Relaxed crystal structures

K7LiSi8 (Pa-3), relaxed in r2SCAN+rVV10:
{"group": "Pa-3", "cell": {"a": 12.401}, "sites": [["Li", "4a", 0, 0, 0], ["K", "4b", 0.5, 0.5, 0.5], ["K", "24d", 0.9565, 0.2741, 0.311], ["Si", "8c", 0.1962, 0.1962, 0.1962], ["Si", "24d", 0.199, 0.0679, 0.0531]]}

LiAlSi2P4 (I-4), relaxed in r2SCAN+rVV10:
{"group": "I-4", "cell": {"a": 5.41, "c": 10.384}, "sites": [["Si", "2a", 0, 0, 0], ["Li", "2b", 0, 0, 0.5], ["Si", "2c", 0, 0.5, 0.25], ["Al", "2d", 0, 0.5, 0.75], ["P", "8g", 0.2303, 0.25, 0.1237]]}

K3LiSi4 (P213), relaxed in r2SCAN+rVV10:
{"group": "P2_13", "cell": {"a": 12.283}, "sites": [["Li", "4a", -0.0164, -0.0164, -0.0164], ["Li", "4a", 0.6563, 0.6563, 0.6563], ["K", "12b", 0.9747, 0.187, 0.3601], ["K", "12b", 0.0524, 0.7127, 0.6715], ["Si", "4a", 0.184, 0.184, 0.184], ["Si", "4a", 0.7854, 0.7854, 0.7854], ["Si", "12b", 0.1734, 0.0942, 0.0111], ["Si", "12b", 0.7836, 0.9106, 0.933]]}

K27Li5Si32 (R3), no spin, relaxed in r2SCAN+rVV10:
{"group": "R3", "cell": {"a": 17.466, "c": 21.628}, "sites": [["Li", "3a", 0, 0, 0], ["Li", "3a", 0, 0, 0.5795], ["Li", "9b", 0.1727, 0.8368, 0.3326], ["K", "9b", 0.3313, 0.1673, 0.1659], ["K", "9b", 0.7752, 0.8648, 0.1782], ["K", "9b", 0.2284, 0.1304, 0.8214], ["K", "9b", 0.1777, 0.5437, 0.3687], ["K", "9b", 0.8165, 0.4538, 0.638], ["K", "9b", 0.7045, 0.1399, 0.3345], ["K", "9b", 0.2936, 0.8508, 0.663], ["K", "9b", 0.3345, 0.452, 0.1252], ["K", "9b", 0.665, 0.5568, 0.873], ["Si", "3a", 0, 0, 0.1951], ["Si", "3a", 0, 0, 0.8046], ["Si", "9b", 0.04, 0.5711, 0.2706], ["Si", "9b", 0.966, 0.433, 0.728], ["Si", "9b", 0.0923, 0.0561, 0.1061], ["Si", "9b", 0.907, 0.949, 0.8934], ["Si", "9b", 0.0541, 0.7131, 0.259], ["Si", "9b", 0.9653, 0.2971, 0.7373], ["Si", "9b", 0.5139, 0.8158, 0.2759], ["Si", "9b", 0.4713, 0.1718, 0.7234], ["Si", "9b", 0.3353, 0.4142, 0.3594], ["Si", "9b", 0.658, 0.591, 0.6383]]}

Rb3LiSi4 (P213), relaxed in r2SCAN+rVV10:
{"group": "P2_13", "cell": {"a": 12.676}, "sites": [["Li", "4a", 0.9825, 0.9825, 0.9825], ["Li", "4a", 0.6629, 0.6629, 0.6629], ["Rb", "12b", 0.9748, 0.185, 0.3617], ["Rb", "12b", 0.0545, 0.7145, 0.6715], ["Si", "4a", 0.1784, 0.1784, 0.1784], ["Si", "4a", 0.789, 0.789, 0.789], ["Si", "12b", 0.1675, 0.0935, 0.0099], ["Si", "12b", 0.7877, 0.9089, 0.9332]]}

Rb6NaLiSi8 (P213), no spin, relaxed in r2SCAN+rVV10:
{"group": "P2_13", "cell": {"a": 12.768}, "sites": [["Li", "4a", 0.9841, 0.9841, 0.9841], ["Na", "4a", 0.6512, 0.6512, 0.6512], ["Rb", "12b", 0.9721, 0.1878, 0.3593], ["Rb", "12b", 0.0532, 0.7142, 0.6737], ["Si", "4a", 0.1789, 0.1789, 0.1789], ["Si", "4a", 0.7918, 0.7918, 0.7918], ["Si", "12b", 0.1686, 0.0911, 0.013], ["Si", "12b", 0.7902, 0.9121, 0.9342]]}

K27NaLi4Si32 (R3), relaxed in r2SCAN+rVV10:
{"group": "R3", "cell": {"a": 17.519, "c": 21.534}, "sites": [["Li", "3a", 0, 0, 0], ["Na", "3a", 0, 0, 0.556], ["Li", "9b", 0.1697, 0.8353, 0.334], ["K", "9b", 0.3308, 0.1668, 0.167], ["K", "9b", 0.7761, 0.8674, 0.1803], ["K", "9b", 0.2266, 0.1305, 0.821], ["K", "9b", 0.1791, 0.5463, 0.366], ["K", "9b", 0.8157, 0.4516, 0.6409], ["K", "9b", 0.7067, 0.1434, 0.3356], ["K", "9b", 0.2927, 0.8515, 0.6641], ["K", "9b", 0.3334, 0.4449, 0.1255], ["K", "9b", 0.6662, 0.5627, 0.8754], ["Si", "3a", 0, 0, 0.1963], ["Si", "3a", 0, 0, 0.8043], ["Si", "9b", 0.0381, 0.572, 0.2702], ["Si", "9b", 0.9659, 0.4309, 0.731], ["Si", "9b", 0.0922, 0.055, 0.1068], ["Si", "9b", 0.9074, 0.9479, 0.8935], ["Si", "9b", 0.0462, 0.7113, 0.2611], ["Si", "9b", 0.9646, 0.2947, 0.7381], ["Si", "9b", 0.5228, 0.8206, 0.2754], ["Si", "9b", 0.47, 0.1721, 0.7269], ["Si", "9b", 0.3371, 0.412, 0.3604], ["Si", "9b", 0.6587, 0.5895, 0.6402]]}

RbK28Li3Si32 (R-3), no spin, relaxed in r2SCAN+rVV10:
{"group": "R-3", "cell": {"a": 17.505, "c": 22.19}, "sites": [["Rb", "3a", 0, 0, 0], ["K", "3b", 0, 0, 0.5], ["Li", "9e", 0.5, 0, 0], ["K", "9d", 0.5, 0, 0.5], ["K", "18f", 0.7729, 0.8659, 0.187], ["K", "18f", 0.18, 0.5476, 0.3544], ["K", "18f", 0.7156, 0.1483, 0.3307], ["K", "18f", 0.3303, 0.4314, 0.1249], ["Si", "6c", 0, 0, 0.2149], ["Si", "18f", 0.0332, 0.5724, 0.2645], ["Si", "18f", 0.0925, 0.0544, 0.1281], ["Si", "18f", 0.0364, 0.7099, 0.26], ["Si", "18f", 0.5328, 0.8274, 0.27], ["Si", "18f", 0.3403, 0.4094, 0.3541]]}

K29Li3Si32 (R-3), no spin, relaxed in r2SCAN+rVV10:
{"group": "R-3", "cell": {"a": 17.521, "c": 22.014}, "sites": [["K", "3a", 0, 0, 0], ["K", "3b", 0, 0, 0.5], ["Li", "9e", 0.5, 0, 0], ["K", "9d", 0.5, 0, 0.5], ["K", "18f", 0.7733, 0.8667, 0.1855], ["K", "18f", 0.1807, 0.5478, 0.3558], ["K", "18f", 0.7128, 0.1476, 0.3325], ["K", "18f", 0.331, 0.4324, 0.1247], ["Si", "6c", 0, 0, 0.211], ["Si", "18f", 0.0339, 0.5721, 0.2655], ["Si", "18f", 0.0926, 0.0546, 0.1236], ["Si", "18f", 0.037, 0.7095, 0.2605], ["Si", "18f", 0.5317, 0.8268, 0.2705], ["Si", "18f", 0.3402, 0.4102, 0.3554]]}

K29Li3Si32 (R-3), relaxed in r2SCAN+rVV10:
{"group": "R-3", "cell": {"a": 17.509, "c": 22.026}, "sites": [["K", "3a", 0, 0, 0], ["K", "3b", 0, 0, 0.5], ["Li", "9e", 0.5, 0, 0], ["K", "9d", 0.5, 0, 0.5], ["K", "18f", 0.7735, 0.8666, 0.1855], ["K", "18f", 0.1807, 0.5478, 0.3558], ["K", "18f", 0.7136, 0.1482, 0.3316], ["K", "18f", 0.3308, 0.4323, 0.1247], ["Si", "6c", 0, 0, 0.2108], ["Si", "18f", 0.0339, 0.5722, 0.2653], ["Si", "18f", 0.0926, 0.0546, 0.1235], ["Si", "18f", 0.0373, 0.7098, 0.2606], ["Si", "18f", 0.5316, 0.8266, 0.2707], ["Si", "18f", 0.3404, 0.4102, 0.3554]]}

CsK7Si8 (Pa-3), no spin, relaxed in r2SCAN+rVV10:
{"group": "Pa-3", "cell": {"a": 12.877}, "sites": [["K", "4a", 0, 0, 0], ["Cs", "4b", 0.5, 0.5, 0.5], ["K", "24d", 0.9617, 0.2723, 0.3146], ["Si", "8c", 0.2114, 0.2114, 0.2114], ["Si", "24d", 0.213, 0.089, 0.0709]]}

CsK7Si8 (Pa-3), relaxed in r2SCAN:
{"group": "Pa-3", "cell": {"a": 13.003}, "sites": [["K", "4a", 0, 0, 0], ["Cs", "4b", 0.5, 0.5, 0.5], ["K", "24d", 0.9611, 0.2705, 0.3126], ["Si", "8c", 0.2105, 0.2105, 0.2105], ["Si", "24d", 0.2118, 0.0889, 0.0714]]}

CsK7Si8 (Pa-3), relaxed in r2SCAN+rVV10:
{"group": "Pa-3", "cell": {"a": 12.878}, "sites": [["K", "4a", 0, 0, 0], ["Cs", "4b", 0.5, 0.5, 0.5], ["K", "24d", 0.9615, 0.272, 0.3147], ["Si", "8c", 0.2115, 0.2115, 0.2115], ["Si", "24d", 0.213, 0.0891, 0.0709]]}

CsK7Si8 (P23), relaxed in r2SCAN+rVV10:
{"group": "P23", "cell": {"a": 12.646}, "sites": [["Cs", "4e", 0.3254, 0.3254, 0.3254], ["K", "4e", 0.8328, 0.8328, 0.8328], ["K", "12j", 0.3372, 0.1382, 0.0642], ["K", "12j", 0.6393, 0.8366, 0.5654], ["Si", "4e", 0.0675, 0.0675, 0.0675], ["Si", "4e", 0.5672, 0.5672, 0.5672], ["Si", "12j", 0.0586, 0.3174, 0.4253], ["Si", "12j", 0.8163, 0.5591, 0.924]]}

CsK7Si8 (P4122), relaxed in r2SCAN+rVV10:
{"group": "P4_122", "cell": {"a": 10.537, "c": 17.425}, "sites": [["Cs", "4c", 0.6471, 0.6471, 0.375], ["K", "4c", 0.8794, 0.8794, 0.375], ["K", "8d", 0.1258, 0.6317, 0.1277], ["K", "4a", 0, 0.3985, 0], ["K", "4a", 0, 0.8951, 0], ["K", "4b", 0.5, 0.1112, 0], ["K", "4b", 0.5, 0.6052, 0], ["Si", "8d", 0.8127, 0.1575, 0.9246], ["Si", "8d", 0.3088, 0.6483, 0.417], ["Si", "8d", 0.6876, 0.8574, 0.0755], ["Si", "8d", 0.19, 0.3378, 0.5715]]}
